Relaxed structures: Pt3Tc on amorphous ZrO2

The learned potential PET-MAD made the oxide and the electrode by melting and quenching. DFT then relaxed the atoms toward forces of 0.1 eV/Å.

A periodic stack of oxide and electrode (O84Pt62Tc20Zr42), relaxed in r2SCAN:
208
Lattice="10.5 0 0 0 10.5 0 0 0 26.7148" pbc="T T T"
O 6.254 5.576 0.036
Zr 3.074 2.799 0.09
Zr 0.723 6.245 0.278
Zr 8.984 9.601 0.778
Zr 9.67 2.641 0.925
O 7.571 7.969 0.9
Zr 6.388 1.35 0.995
O 0.125 4.495 1.127
O 10.378 8.004 1.138
O 3.106 0.733 1.215
O 4.892 3.015 1.224
O 4.499 8.331 1.213
O 10.372 0.648 1.346
O 7.647 3.125 1.451
Zr 6.397 4.758 1.9
O 4.468 5.827 1.88
O 7.318 10.212 1.891
O 2.271 2.986 2.036
O 1.746 6.327 2.149
O 2.14 9.06 2.205
Zr 1.542 0.482 2.544
Zr 6.788 8.334 2.742
Zr 3.478 7.456 2.795
O 5.561 1.28 2.981
O 10.117 2.784 3.018
O 7.254 6.268 2.954
Zr 1.015 4.379 3.137
Zr 0.435 7.9 3.154
Zr 4.003 2.776 3.262
O 8.795 8.296 3.405
O 10.237 5.96 3.636
O 5.598 4.098 3.694
O 5.091 7.89 3.919
O 0.301 9.925 3.864
O 2.606 1.295 4.108
O 2.856 4.368 4.139
O 8.299 1.045 4.254
O 2.133 7.692 4.401
Zr 8.579 6.371 4.689
Zr 6.295 0.917 4.82
O 8.178 4.401 4.75
O 7.058 9.352 4.754
Zr 9.339 2.715 5.029
Zr 9.157 9.844 5.122
O 0.595 3.761 5.157
O 4.698 2.321 5.278
O 4.729 10.173 5.371
O 10.103 7.878 5.479
Zr 6.038 4.308 5.665
O 6.599 6.465 5.657
Zr 3.269 0.902 6.028
Zr 5.583 8.323 6.006
O 7.123 2.462 6.059
O 9.996 1.03 6.157
Zr 2.411 4.391 6.185
O 4.355 4.864 6.406
Zr 1.604 7.923 6.362
O 3.678 7.992 6.562
O 1.559 6.038 6.769
O 1.767 10.15 6.888
O 2.507 2.537 7.048
Pt 7.733 6.546 7.459
Pt 9.116 4.206 7.627
Pt 9.564 8.653 7.731
Pt 7.183 9.997 7.814
Tc 0.099 0.622 8.017
Tc 6.937 2.204 8.013
Pt 4.816 0.535 8.4
Pt 4.027 8.497 8.529
Tc 2.275 10.372 8.921
Tc 2.577 2.224 9.051
Pt 0.656 3.887 9.246
Pt 5.389 6.476 9.201
Pt 1.31 7.701 9.226
Pt 7.124 4.533 9.286
Pt 9.011 2.259 9.403
Pt 9.512 6.238 9.396
Pt 4.991 2.922 9.514
Pt 3.071 4.94 9.631
Pt 7.486 7.979 9.805
Tc 9.136 10.059 9.797
Pt 6.87 0.849 10.259
Pt 0.662 1.112 10.572
Pt 5.382 9.197 10.746
Pt 3.495 7.295 10.999
Tc 9.963 8.298 11.024
Pt 3.812 0.817 11.157
Pt 5.221 4.864 11.241
Pt 0.982 5.821 11.185
Pt 1.774 9.408 11.352
Pt 2.413 3.163 11.63
Pt 7.532 3.286 11.673
Pt 7.813 6.018 11.73
Pt 10.204 3.302 11.784
Pt 8.803 0.87 12.159
Pt 7.815 8.729 12.521
Pt 6.077 0.392 12.787
Pt 5.515 7.27 12.88
Tc 3.82 9.285 12.969
Pt 4.6 2.585 13.177
Pt 2.003 7.42 13.221
Pt 2.05 0.879 13.415
Pt 3.605 5.172 13.352
Pt 9.829 6.861 13.356
Pt 10.401 9.566 13.414
Pt 1.006 4.716 13.628
Pt 6.288 4.702 13.632
Tc 8.868 4.414 13.669
Pt 10.063 1.933 14.314
Tc 7.367 2.305 14.257
Tc 8.119 10.443 14.515
Pt 7.561 6.782 14.837
Pt 5.759 9.193 14.838
Tc 2.58 3.005 14.866
Pt 3.3 8.288 15.416
Pt 4.972 6.05 15.511
Pt 0.728 7.701 15.561
Pt 3.729 0.429 15.656
Pt 5.123 3.26 15.762
Pt 2.339 5.548 15.877
Pt 10.299 4.236 16.004
Tc 7.627 4.329 15.957
Pt 10.206 10.104 16.078
Tc 1.428 1.552 16.158
Pt 6.311 0.925 16.312
Pt 7.754 8.832 16.522
Tc 8.665 2.142 16.723
Pt 9.296 6.568 17.073
Tc 5.144 8.309 17.267
Pt 3.028 3.208 17.5
Pt 6.638 6.109 17.715
Tc 4.11 5.548 17.83
Tc 6.622 2.984 17.898
Tc 0.313 8.334 18.099
Pt 2.248 10.285 18.063
Tc 4.827 10.269 18.098
Tc 8.816 4.26 18.153
Pt 2.703 7.617 18.155
Pt 0.403 2.623 18.307
Pt 1.197 5.247 18.274
Pt 7.597 0.222 18.437
Pt 10.163 0.218 18.682
Pt 8.153 8.08 18.971
O 6.2 3.273 19.759
O 4.32 5.465 19.942
O 8.151 5.112 20.101
O 5.031 10.487 20.109
O 0.407 7.681 20.289
Zr 6.247 6.351 20.425
O 3.145 2.225 20.535
O 1.474 5.185 20.484
Zr 10.016 5.852 20.674
O 6.944 8.204 20.727
O 7.702 1.413 20.854
Zr 4.568 3.563 20.945
Zr 2.826 6.856 20.912
O 9.967 3.564 21.069
Zr 0.309 9.587 21.116
Zr 7.885 3.314 21.227
Zr 3.356 0.253 21.325
O 2.426 8.99 21.34
Zr 6.796 10.227 21.317
Zr 1.38 3.029 21.513
O 1.098 0.935 21.576
O 4.722 7.247 21.665
O 8.855 9.666 21.676
O 6.226 4.846 21.903
O 3.114 4.297 22.175
O 5.441 2.565 22.576
O 9.68 5.959 22.57
O 5.09 10.073 22.628
O 2.397 6.766 22.943
O 3.054 1.164 23.137
O 0.269 8.88 23.189
O 8.182 3.412 23.26
O 1.095 3.368 23.535
O 7.304 0.447 23.555
Zr 5.114 8.019 23.555
O 7.165 8.184 23.706
Zr 8.824 9.501 23.694
Zr 5.907 4.263 23.954
Zr 2.607 4.859 24.091
O 9.886 0.777 24.226
Zr 4.899 1.229 24.209
O 4.548 5.857 24.287
Zr 9.439 4.999 24.36
O 7.433 5.548 24.419
Zr 1.714 8.095 24.381
O 3.556 8.991 24.394
Zr 1.396 1.202 24.556
Zr 8.246 1.926 24.703
O 3.992 3.353 24.716
O 0.928 5.978 24.853
O 6.33 2.562 25.153
O 3.309 1.124 25.533
O 1.481 9.88 25.531
O 5.475 7.8 25.596
O 8.858 8.885 25.631
O 9.3 3.393 25.667
Zr 7.465 7.2 25.746
O 9.299 6.202 26.023
O 1.16 2.328 26.208
O 5.405 0.251 26.29
O 2.481 7.553 26.312
O 2.795 4.898 26.36
O 8.271 1.074 26.645
Zr 4.343 6.411 26.64
Zr 3.445 9.707 26.632

A periodic stack of oxide and electrode (O84Pt62Tc20Zr42), relaxed in r2SCAN:
208
Lattice="10.5 0 0 0 10.5 0 0 0 26.9107" pbc="T T T"
O 3.323 9.23 0.028
Zr 4.333 0.491 0.062
O 6.099 9.924 0.154
Zr 7.408 1.121 0.335
Zr 2.27 3.647 0.262
Zr 6.94 5.92 0.523
Zr 9.414 3.523 0.692
O 2.987 1.757 0.851
O 0.686 4.908 1.041
O 2.999 6.828 1.064
O 0.181 7.463 1.363
Zr 9.095 8.916 1.391
O 0.259 2.393 1.588
O 7.706 2.815 1.605
Zr 2.094 8.729 1.649
O 5.504 1.328 1.711
O 8.608 5.205 1.711
O 0.412 9.89 2.045
O 8.376 0.283 2.116
O 3.361 3.912 2.123
O 5.89 5.297 2.165
O 3.428 10.11 2.431
O 7.911 7.784 2.511
Zr 3.899 2.021 2.771
Zr 3.677 5.831 2.845
Zr 10.398 5.942 2.895
Zr 0.003 1.113 3.078
Zr 7.306 4.358 3.278
O 2.493 7.878 3.454
O 1.946 1.619 3.598
O 6.014 9.733 3.554
Zr 7.079 0.969 3.703
O 1.652 5.382 3.747
O 5.955 2.899 3.831
O 4.914 7.254 3.753
O 8.881 2.144 3.912
O 9.224 4.856 4.131
O 10.288 7.425 4.249
Zr 4.124 9.244 4.153
Zr 7.117 8.147 4.313
O 4.016 4.802 4.591
O 4.244 1.024 4.676
O 8.255 9.868 4.675
O 6.997 5.936 4.759
O 0.151 0.42 5.183
Zr 1.451 7.68 5.433
O 2.574 9.548 5.459
Zr 2.136 1.093 5.576
O 0.673 2.963 5.575
Zr 2.04 4.511 5.634
O 7.082 1.567 5.687
Zr 4.994 6.237 5.788
O 5.54 8.281 5.827
Zr 9.222 2.36 5.945
Zr 5.33 2.612 6.016
Zr 8.927 5.809 6.032
O 3.18 2.855 6.142
O 2.964 6.508 6.127
O 8.271 7.785 6.113
O 0.458 5.779 6.257
Zr 9.343 9.631 6.418
O 8.401 3.991 6.574
O 5.563 4.497 6.692
O 0.441 8.58 6.877
O 9.228 0.927 7.387
Pt 6.696 7.941 7.648
Pt 2.523 2.179 8.239
Pt 5.206 1.706 8.397
Pt 0.784 4.841 8.431
Pt 3.463 10.256 8.528
Pt 5.919 5.466 8.557
Pt 0.003 2.181 9.045
Pt 8.633 6.105 8.975
Pt 4.334 7.68 9.042
Pt 0.464 7.486 9.127
Pt 8.694 8.798 9.258
Pt 8.271 0.937 9.441
Pt 5.957 9.818 9.363
Pt 6.96 3.278 9.675
Pt 4.17 3.705 9.849
Pt 2.506 6.034 10.209
Tc 6.63 7.391 10.212
Tc 1.915 0.919 10.378
Tc 1.635 3.57 10.444
Pt 2.424 8.832 10.395
Pt 9.344 4.164 10.655
Pt 5.634 1.258 11.08
Tc 5.743 5.163 11.14
Pt 10.448 9.662 11.089
Pt 7.611 9.709 11.54
Pt 0.211 6.645 11.557
Tc 8.005 1.968 11.748
Tc 0.082 2.052 11.752
Pt 8.103 6.258 11.95
Pt 4.419 7.389 11.938
Pt 3.407 2.181 12.077
Pt 4.16 9.988 12.349
Pt 3.468 4.855 12.458
Pt 0.773 4.328 12.786
Pt 1.835 8.234 12.901
Pt 1.597 0.395 13.048
Pt 5.962 3.125 12.966
Tc 9.262 8.29 13.113
Pt 8.658 3.883 13.308
Pt 9.334 0.384 13.365
Tc 5.88 5.766 13.419
Tc 6.668 8.204 13.504
Pt 6.6 0.536 13.599
Pt 0.39 6.532 14.382
Pt 3.276 6.714 14.531
Pt 0.335 2.226 14.607
Pt 3.13 1.857 14.759
Pt 8.196 6.503 14.753
Pt 3.159 9.494 14.886
Pt 4.372 4.279 15.115
Pt 0.483 9.303 15.144
Pt 1.819 4.392 15.209
Tc 8.238 1.915 15.265
Pt 6.96 4.177 15.363
Pt 8.278 9.419 15.37
Pt 5.592 1.795 15.74
Pt 5.636 9.575 15.689
Pt 5.732 6.821 15.797
Pt 9.625 4.358 15.895
Tc 1.999 0.503 16.606
Tc 1.592 6.808 16.693
Pt 9.943 0.831 16.811
Pt 9.668 7.53 16.767
Pt 3.712 8.033 17.043
Tc 3.536 2.4 17.396
Pt 7.292 0.452 17.505
Pt 0.927 3.049 17.5
Tc 5.548 4.05 17.506
Tc 7.761 5.69 17.479
Pt 3.043 4.899 17.739
Pt 6.995 8.266 17.745
Pt 8.038 3.03 17.815
Tc 1.155 9.002 17.922
Tc 0.245 5.527 18.098
Pt 3.923 10.442 18.197
Pt 5.098 6.428 18.538
Tc 9.227 9.413 18.473
Tc 5.59 1.989 18.614
Pt 1.67 0.949 19.159
Tc 8.773 6.916 19.217
Pt 9.56 1.29 19.411
Pt 6.899 4.78 19.686
O 4.95 9.497 19.802
O 1.873 8.354 19.933
O 1.001 5.432 19.951
Zr 2.837 6.404 20.153
O 8.714 8.834 20.313
O 5.551 1.877 20.537
Zr 6.695 9.317 20.711
O 9.223 3.306 20.85
Zr 0.19 9.35 20.876
Zr 3.345 9.728 21.021
O 9.252 6.354 21.085
O 9.98 0.621 21.44
Zr 7.428 2.56 21.517
Zr 10.437 4.665 21.545
O 3.223 4.806 21.516
O 3.869 7.561 21.47
O 6.19 4.165 21.629
Zr 4.36 3.099 21.738
O 7.381 0.413 21.794
O 6.814 7.67 21.832
O 3.207 1.295 22.057
O 5.037 9.639 22.345
O 1.739 9.431 22.405
O 1.16 6.337 22.641
O 9.72 8.769 22.791
Zr 8.601 6.831 23.027
O 0.98 3.568 23.063
Zr 5.178 7.485 23.15
Zr 9.004 0.283 23.218
O 5.739 2.294 23.218
O 9.147 4.87 23.22
O 8.454 2.266 23.338
Zr 2.656 5.23 23.614
O 3.502 3.324 23.72
Zr 1.098 8.041 23.807
Zr 5.446 0.391 23.866
Zr 2.12 1.7 23.854
O 4.767 5.553 23.963
O 3.08 7.356 24.019
O 0.197 1.033 24.063
O 7.054 7.169 24.256
O 7.294 10.149 24.33
Zr 9.882 3.217 24.475
O 9.934 7.084 24.6
O 5.051 8.773 24.795
O 3.592 0.694 24.881
Zr 5.395 3.687 25.013
O 1.339 2.784 25.57
O 1.976 5.53 25.587
O 5.804 1.688 25.844
Zr 7.02 8.621 25.787
O 9.703 4.668 25.879
O 1.404 8.07 25.873
O 6.85 4.537 26.044
Zr 3.614 7.457 26.054
O 8.836 2.193 26.15
O 4.042 4.017 26.332
Zr 0.221 6.415 26.407
O 8.572 9.894 26.616
O 5.579 7.188 26.735
O 8.36 7.346 26.851

A periodic stack of oxide and electrode (O84Pt62Tc20Zr42), relaxed in r2SCAN:
208
Lattice="10.5 0 0 0 10.5 0 0 0 26.7372" pbc="T T T"
O 5.114 2.774 0.064
Zr 7.173 9.703 0.115
O 2.583 2.464 0.163
Zr 3.501 4.445 0.236
O 5.225 5.682 0.195
Zr 7.222 2.429 0.255
O 9.174 3.492 0.26
O 1.225 8.517 0.557
O 0.473 1.051 0.77
O 8.348 0.844 0.861
O 9.175 9.047 0.924
O 5.868 0.592 1.089
O 2.479 6.06 1.075
O 2.949 0.017 1.245
O 7.521 6.312 1.238
O 10.333 6.096 1.689
Zr 5.527 7.025 1.699
O 0.959 3.622 1.758
O 4.137 8.415 1.962
O 6.746 8.734 1.973
O 7.153 3.378 2.051
Zr 2.065 1.839 2.187
O 3.654 4.118 2.344
Zr 9.379 4.06 2.261
Zr 9.625 0.185 2.401
Zr 8.828 7.377 2.426
Zr 2.114 8.86 2.36
O 4.058 1.611 2.661
Zr 1.884 5.24 2.94
Zr 5.093 10.189 2.884
O 1.154 0.207 3.089
Zr 5.399 3.022 3.084
O 9.648 2.216 3.187
O 10.306 8.698 3.196
O 8.432 5.449 3.38
O 5.589 6.384 3.535
O 2.027 7.179 3.591
O 6.231 1.224 3.835
O 3.373 9.844 3.928
O 0.139 4.579 4.114
O 8.62 10.382 4.136
O 1.93 2.382 4.299
O 8.349 7.592 4.524
O 5.918 9.277 4.635
O 2.663 5.129 4.9
O 5.188 3.533 4.951
Zr 10.425 2.63 5.136
Zr 2.168 0.335 5.178
Zr 6.111 7.326 5.179
Zr 9.115 5.624 5.269
Zr 9.868 8.999 5.303
Zr 7.105 0.207 5.441
O 0.135 0.678 5.627
O 1.457 8.97 5.615
Zr 2.29 7.044 5.725
O 8.749 3.617 5.814
O 7.069 5.597 5.82
O 4.25 7.393 5.902
O 0.009 6.946 5.954
Zr 3.138 3.511 6.055
O 3.492 1.462 6.21
Zr 6.558 3.681 6.544
O 8.28 9.397 6.534
O 6.903 1.731 6.705
O 1.155 3.37 6.651
O 4.668 4.138 7.298
Pt 7.293 6.057 7.907
Pt 5.026 7.501 7.958
Pt 2.833 1.005 8.132
Pt 0.898 6.687 8.07
Pt 3.231 5.436 8.256
Pt 5.14 10.171 8.335
Pt 9.281 4.287 8.403
Pt 2.705 8.777 8.412
Pt 7.494 8.787 8.489
Tc 1.259 3.477 8.692
Pt 7.329 2.297 8.969
Pt 5.556 4.418 9.29
Pt 8.963 0.289 9.361
Tc 0.69 1.45 9.465
Pt 9.182 6.818 9.585
Pt 0.438 8.96 9.734
Pt 4.749 1.932 9.815
Pt 6.326 7.016 10.237
Pt 2.206 6.738 10.297
Tc 6.495 0.075 10.503
Pt 4.337 8.86 10.506
Tc 7.797 4.58 10.584
Pt 2.682 0.461 10.678
Pt 3.204 4.068 10.747
Pt 0.128 4.795 10.686
Pt 9.292 2.456 10.963
Pt 8.454 8.82 11.081
Tc 6.718 2.381 11.527
Tc 1.34 2.623 11.655
Pt 0.047 0.085 11.889
Pt 5.54 4.825 11.929
Tc 0.139 7.253 11.915
Tc 2.139 8.811 12.028
Pt 7.867 6.527 12.411
Pt 3.932 6.944 12.366
Pt 4.784 0.735 12.5
Pt 6.118 8.721 12.512
Pt 7.937 0.394 12.737
Tc 1.739 5.481 12.658
Pt 8.365 3.822 13.051
Pt 2.216 0.661 13.333
Pt 3.229 3.154 13.405
Tc 0.365 3.362 13.694
Pt 9.418 8.726 13.727
Pt 5.848 2.947 13.94
Pt 9.946 5.791 14.029
Tc 3.73 9.117 14.063
Pt 1.404 7.702 14.281
Pt 4.436 5.383 14.399
Pt 10.334 0.737 14.572
Tc 6.176 10.264 14.63
Pt 7.149 5.41 14.754
Pt 7.991 1.899 14.936
Pt 5.737 7.676 14.92
Tc 4.137 1.019 15.156
Pt 1.898 5.052 15.296
Pt 1.861 2.426 15.732
Pt 1.992 10.049 15.826
Pt 8.741 7.296 15.87
Pt 8.325 9.918 15.99
Pt 4.42 3.404 16.242
Pt 3.303 7.336 16.156
Tc 9.831 2.644 16.437
Pt 7.159 3.662 16.827
Pt 10.228 5.217 16.825
Tc 5.508 5.772 16.861
Pt 0.567 7.94 16.902
Pt 4.596 9.636 16.909
Pt 6.082 1.339 17.022
Tc 6.736 8.065 17.255
Tc 3.406 1.476 17.814
Pt 0.744 0.988 17.926
Tc 2.031 5.992 17.937
Pt 7.888 5.913 18.02
Pt 1.513 3.482 18.222
Pt 8.648 0.972 18.265
Tc 3.884 4.657 18.377
Pt 2.27 9.404 18.361
Pt 8.888 8.582 18.458
Pt 4.335 7.388 18.594
Tc 6.65 9.964 18.6
Pt 9.199 3.554 18.706
O 1.246 6.27 19.76
O 4.223 1.377 19.886
O 4.119 4.508 20.305
O 9.841 8.598 20.445
O 1.995 9.669 20.369
Zr 4.018 9.869 20.449
O 6.827 3.486 20.535
O 6.215 9.756 20.468
Zr 0.575 3.657 20.667
Zr 0.209 0.007 20.883
Zr 3.064 6.247 20.903
O 4.365 7.82 21.018
Zr 5.031 2.777 21.185
O 9.532 5.011 21.157
Zr 0.035 6.828 21.272
Zr 7.83 8.7 21.283
O 6.921 6.739 21.409
O 0.85 1.9 21.549
Zr 7.609 4.608 21.889
O 8.809 0.012 22.02
O 1.506 4.948 21.965
O 1.697 7.539 22.114
O 3.681 10.437 22.413
O 3.484 2.869 22.585
O 9.146 7.53 22.606
O 5.988 1.498 22.732
O 1.019 10.138 22.709
O 5.821 4.212 22.787
O 3.834 5.869 22.759
Zr 5.502 6.999 22.902
O 8.49 3.061 22.967
O 6.743 8.893 23.116
Zr 2.219 1.322 23.298
Zr 8.422 1.254 23.647
O 4.194 8.37 23.821
Zr 2.106 8.565 23.827
Zr 5.252 10.226 23.813
Zr 2.375 4.761 23.883
O 7.077 6.258 24.036
O 1.414 2.906 24.271
Zr 5.452 2.951 24.326
Zr 8.596 7.861 24.498
O 4.047 1.354 24.618
O 2.076 6.683 24.738
O 0.19 8.292 24.93
O 9.984 1.404 25.029
O 3.984 4.276 24.96
O 1.941 10.353 25.035
O 6.872 1.291 25.095
O 8.605 9.812 25.128
O 6.985 3.844 25.443
O 9.287 6.292 25.705
O 5.234 9.831 25.791
O 1.436 4.681 25.955
O 7.048 7.86 25.957
Zr 0.049 10.056 26.031
Zr 7.249 5.731 26.067
Zr 0.53 2.814 26.23
Zr 0.775 6.67 26.452
Zr 4.13 0.895 26.658

A periodic stack of oxide and electrode (O84Pt62Tc20Zr42), relaxed in r2SCAN:
208
Lattice="10.5 0 0 0 10.5 0 0 0 26.6218" pbc="T T T"
O 8.216 0.541 0.12
Zr 0.316 7.695 0.091
Zr 7.419 9.132 0.078
O 6.158 4.365 0.24
O 2.333 6.266 0.264
Zr 3.711 9.74 0.328
Zr 7.852 5.718 0.363
O 8.69 3.584 0.469
Zr 7.014 2.348 0.567
Zr 4.561 6.14 0.697
O 0.021 1.72 1.091
O 8.645 7.669 1.163
O 0.548 4.203 1.419
O 10.434 9.577 1.401
O 4.141 8.049 1.549
O 2.73 0.128 1.742
O 5.521 1.881 1.848
O 3.683 4.586 1.835
O 0.676 7.185 2.11
O 6.51 9.523 2.065
Zr 1.84 5.486 2.22
O 5.983 6.366 2.24
O 8.366 5.195 2.344
Zr 0.999 0.585 2.532
O 7.93 2.139 2.472
Zr 9.479 3.451 2.625
Zr 4.268 2.845 3.111
Zr 9.554 8.299 3.055
O 2.302 2.24 3.152
Zr 5.422 8.15 3.161
Zr 6.836 0.658 3.379
O 8.736 10.13 3.592
O 2.914 6.348 3.8
O 10.334 1.905 3.867
O 5.544 4.223 3.937
O 0.55 4.539 3.888
Zr 7.093 5.5 3.924
O 7.83 7.532 3.9
O 0.708 9.561 4.005
O 4.986 1.196 4.225
O 3.738 9.004 4.271
O 8.552 4.151 4.641
O 0.046 7.117 4.726
Zr 2.025 7.945 4.694
O 6.27 9.5 4.67
Zr 1.435 2.943 4.919
O 5.607 6.816 4.884
O 3.294 3.676 5.047
O 7.808 1.455 5.23
Zr 9.591 0.408 5.322
Zr 4.23 5.402 5.525
Zr 9.899 5.41 5.586
O 1.15 1.066 5.797
Zr 4.648 10.193 5.787
Zr 7.23 8.069 5.981
O 8.036 6.191 6.109
O 8.855 9.209 6.191
O 2.81 6.79 6.252
O 0.635 4.068 6.437
O 5.783 4.433 6.482
Zr 6.906 2.733 6.567
O 5.465 1.333 6.721
O 5.624 8.863 6.973
Pt 2.561 8.527 7.432
Tc 1.786 0.398 7.456
Pt 9.812 1.012 8.207
Pt 5.435 5.451 8.305
Pt 8.441 5.999 8.252
Pt 4.154 1.425 8.355
Pt 2.727 6.015 8.37
Pt 8.787 8.87 8.405
Pt 0.516 4.123 8.521
Pt 8.402 3.317 8.625
Pt 7.27 0.784 8.811
Pt 6.039 8.891 9.014
Pt 0.363 7.046 9.078
Tc 1.678 1.897 9.208
Tc 3.374 3.738 9.168
Tc 0.795 9.591 9.246
Pt 5.869 3.022 9.607
Pt 3.49 9.633 9.649
Pt 4.521 6.951 10.207
Pt 9.534 5.157 10.52
Tc 1.707 5.275 10.597
Pt 10.231 2.563 10.73
Pt 9.121 10.45 10.719
Tc 5.687 0.499 10.756
Pt 6.916 5.193 10.83
Pt 8.906 7.795 10.764
Tc 3.403 1.676 10.962
Pt 1.967 7.95 11.109
Tc 1.2 0.416 11.379
Pt 4.273 4.452 11.37
Pt 6.467 8.567 11.509
Pt 7.66 2.426 11.596
Pt 3.93 9.48 12.257
Pt 1.961 3.453 12.465
Pt 0.05 6.58 12.615
Tc 7.304 0.098 12.817
Pt 5.231 6.457 12.798
Tc 9.628 1.212 12.938
Pt 5.358 1.933 12.864
Pt 9.597 3.962 12.947
Pt 10.234 9.186 12.888
Pt 2.626 6.104 12.985
Pt 7.911 6.569 12.961
Pt 2.741 1.038 13.444
Tc 6.734 4.223 13.36
Tc 4.277 4.076 13.998
Pt 6.416 8.483 14.247
Pt 3.549 8.151 14.58
Pt 4.817 0.016 14.726
Pt 0.783 2.552 14.732
Pt 0.558 5.247 14.821
Pt 8.509 2.544 14.937
Pt 8.616 10.358 15.029
Tc 8.373 5.173 15.126
Pt 0.928 7.859 15.051
Pt 0.827 10.448 15.064
Pt 8.817 7.739 15.196
Pt 5.816 5.856 15.311
Pt 5.965 2.466 15.443
Pt 3.071 5.709 15.594
Pt 3.32 2.342 15.704
Pt 10.148 3.771 16.743
Pt 5.3 8.127 16.72
Tc 3.103 10.266 16.658
Tc 1.236 1.494 17.142
Tc 4.76 4.287 17.147
Pt 7.363 3.898 17.236
Tc 0.874 6.09 17.222
Pt 5.592 0.415 17.306
Pt 8.045 1.36 17.325
Tc 7.387 6.578 17.251
Pt 7.646 9.2 17.414
Pt 2.231 4.003 17.648
Pt 1.62 8.476 17.702
Pt 10.079 10.26 17.929
Pt 3.447 6.579 18.069
Pt 9.616 7.677 18.121
Pt 3.51 1.77 18.297
Tc 3.93 9.16 18.63
Pt 9.352 5.13 18.732
Tc 5.95 5.686 18.7
Pt 9.935 2.302 18.939
Zr 6.948 10.344 19.833
O 7.564 5.334 20.005
O 5.675 7.035 20.21
O 5.043 9.882 20.185
O 6.897 1.716 20.276
O 3.804 1.804 20.35
Zr 0.765 8.93 20.335
O 1.702 0.311 20.436
O 0.625 3.163 20.457
O 2.961 8.54 20.711
O 5.37 4.226 20.798
Zr 7.351 3.499 20.998
O 2.702 5.185 21.105
O 0.515 7.123 21.086
Zr 0.538 5.134 21.246
Zr 3.946 6.815 21.242
O 7.552 8.895 21.245
Zr 3.533 0.086 21.492
Zr 3.727 3.409 21.541
Zr 7.455 6.864 21.452
Zr 0.464 1.414 21.621
O 9.947 9.963 21.579
O 9.044 2.341 21.814
O 8.93 5.177 22.013
O 1.879 2.483 22.6
O 5.831 6.609 22.656
O 1.888 10.244 22.844
O 4.292 1.507 22.869
O 6.801 3.456 22.934
O 7.142 0.543 23.027
Zr 8.514 9.518 23.122
O 0.836 5.225 23.244
O 3.303 7.111 23.226
O 8.585 7.455 23.166
O 4.56 9.364 23.258
O 3.856 4.111 23.496
Zr 8.38 2.185 23.689
Zr 9.383 5.715 24.001
O 9.583 0.554 24.074
Zr 2.462 8.937 24.186
Zr 5.474 0.519 24.369
Zr 2.765 2.212 24.444
Zr 5.423 7.618 24.377
O 9.595 3.597 24.512
Zr 5.7 4.039 24.65
Zr 2.444 5.735 24.62
O 6.854 9.107 24.596
O 1.107 7.324 24.713
O 7.505 5.361 24.844
O 3.371 0.246 25.096
O 6.933 2.219 25.139
O 4.555 5.728 25.256
O 1 1.635 25.403
O 4.589 2.451 25.354
O 1.988 3.939 25.445
O 3.859 8.152 25.575
O 9.328 8.874 25.617
O 9.804 5.902 26.092
O 1.504 9.379 26.076
Zr 10.242 0.186 26.178
Zr 0.189 3.346 26.239
O 6.356 7.252 26.379
O 5.58 10.356 26.375
